Relaxed crystal structures

Mg2ZnBeTe4 (I-4), relaxed in r2SCAN:
{"group": "I-4", "cell": {"a": 6.222, "c": 12.149}, "sites": [["Be", "2a", 0, 0, 0], ["Zn", "2c", 0, 0.5, 0.25], ["Mg", "2b", 0, 0, 0.5], ["Mg", "2d", 0, 0.5, 0.75], ["Te", "8g", 0.2806, 0.2632, 0.6195]]}

Mg2ZnBeTe4 (Pmn21), relaxed in r2SCAN:
{"group": "Pmn2_1", "cell": {"a": 8.647, "b": 7.611, "c": 7.164}, "sites": [["Mg", "4b", 0.249, 0.3283, 0], ["Zn", "2a", 0.5, 0.8429, -0.0015], ["Be", "2a", 0, 0.8353, -0.0022], ["Te", "4b", 0.2382, 0.6807, 0.8896], ["Te", "2a", 0, 0.1351, 0.8696], ["Te", "2a", 0.5, 0.1586, 0.8428]]}

MgZnBe2Te4 (I-4), relaxed in r2SCAN:
{"group": "I-4", "cell": {"a": 6.02, "c": 11.755}, "sites": [["Mg", "2a", 0, 0, 0], ["Zn", "2c", 0, 0.5, 0.25], ["Be", "2b", 0, 0, 0.5], ["Be", "2d", 0, 0.5, 0.75], ["Te", "8g", 0.2155, 0.2421, 0.6281]]}

ZnGa2SiN4 (Pmn21), relaxed in r2SCAN:
{"group": "Pmn2_1", "cell": {"a": 6.313, "b": 5.375, "c": 5.109}, "sites": [["Ga", "4b", 0.2489, 0.3293, 0], ["Zn", "2a", 0.5, 0.84, -0.0008], ["Si", "2a", 0, 0.8252, 0.0005], ["N", "4b", 0.2248, 0.6726, 0.8812], ["N", "2a", 0, 0.1361, 0.8992], ["N", "2a", 0.5, 0.1899, 0.8422]]}

Mg2ZnBeTe4 (I-42m), relaxed in r2SCAN:
{"group": "I-42m", "cell": {"a": 6.129, "c": 12.541}, "sites": [["Be", "2a", 0, 0, 0], ["Zn", "2b", 0, 0, 0.5], ["Mg", "4d", 0, 0.5, 0.25], ["Te", "8i", 0.2364, 0.2364, 0.1127]]}

MgZnBe2Te4 (Pc), relaxed in r2SCAN:
{"group": "Pn", "cell": {"a": 8.462, "b": 7.262, "c": 6.934, "beta": 89.94}, "sites": [["Be", "2a", 0, 0.823, 0], ["Be", "2a", 0.2482, 0.3302, 0.0002], ["Mg", "2a", 0.4982, 0.8377, 0.0005], ["Zn", "2a", 0.7509, 0.3378, 0.0011], ["Te", "2a", 0.2298, 0.6496, 0.8832], ["Te", "2a", 0.7689, 0.6741, 0.8564], ["Te", "2a", 0.0114, 0.151, 0.9011], ["Te", "2a", 0.4874, 0.1934, 0.8563]]}

MgZnBe2Se4 (Pc), relaxed in r2SCAN:
{"group": "Pn", "cell": {"a": 7.791, "b": 6.662, "c": 6.345, "beta": 89.94}, "sites": [["Be", "2a", 0, 0.8223, 0], ["Be", "2a", 0.2487, 0.3294, 0.0001], ["Mg", "2a", 0.498, 0.8382, -0.0015], ["Zn", "2a", 0.7516, 0.3382, 0.0008], ["Se", "2a", 0.2285, 0.6485, 0.8871], ["Se", "2a", 0.7704, 0.6777, 0.8547], ["Se", "2a", 0.014, 0.1496, 0.9019], ["Se", "2a", 0.4854, 0.1949, 0.8549]]}

ZnAl2GeN4 (Pmn21), relaxed in r2SCAN:
{"group": "Pmn2_1", "cell": {"a": 6.32, "b": 5.406, "c": 5.1}, "sites": [["Al", "4b", 0.2496, 0.333, 0], ["Zn", "2a", 0.5, 0.8328, 0], ["Ge", "2a", 0, 0.8273, 0.0013], ["N", "4b", 0.2339, 0.659, 0.8701], ["N", "2a", 0, 0.1597, 0.9036], ["N", "2a", 0.5, 0.1916, 0.8679]]}

MgZnBe2Te4 (I-4), relaxed in HSEsol:
{"group": "I-4", "cell": {"a": 5.966, "c": 11.618}, "sites": [["Mg", "2a", 0, 0, 0], ["Zn", "2c", 0, 0.5, 0.25], ["Be", "2b", 0, 0, 0.5], ["Be", "2d", 0, 0.5, 0.75], ["Te", "8g", 0.2135, 0.2417, 0.6283]]}

MgZnBe2Te4 (P21), relaxed in r2SCAN:
{"group": "P2_1", "cell": {"a": 7.261, "b": 6.924, "c": 8.47, "beta": 90.03}, "sites": [["Be", "2a", 0.0786, -0.0007, 0.6219], ["Be", "2a", 0.5747, 0, 0.8702], ["Mg", "2a", 0.0889, 0, 0.1257], ["Zn", "2a", 0.5863, 0.0006, 0.3789], ["Te", "2a", 0.8998, 0.8995, 0.8538], ["Te", "2a", 0.9232, 0.8559, 0.3947], ["Te", "2a", 0.4019, 0.8848, 0.6353], ["Te", "2a", 0.4448, 0.8565, 0.1132]]}

MgZnBe2Te4 (P2/m), relaxed in r2SCAN:
{"group": "P2/m", "cell": {"a": 7.255, "b": 4.125, "c": 13.583, "beta": 90.61}, "sites": [["Mg", "1a", 0, 0, 0], ["Mg", "1e", 0.5, 0.5, 0], ["Be", "2m", 0.3381, 0, 0.1835], ["Be", "2m", 0.7065, 0, 0.3112], ["Zn", "2n", 0.209, 0.5, 0.4333], ["Te", "2m", 0.6663, 0, 0.1287], ["Te", "2n", 0.1708, 0.5, 0.1283], ["Te", "2m", 0.3779, 0, 0.3606], ["Te", "2n", 0.8505, 0.5, 0.3752]]}
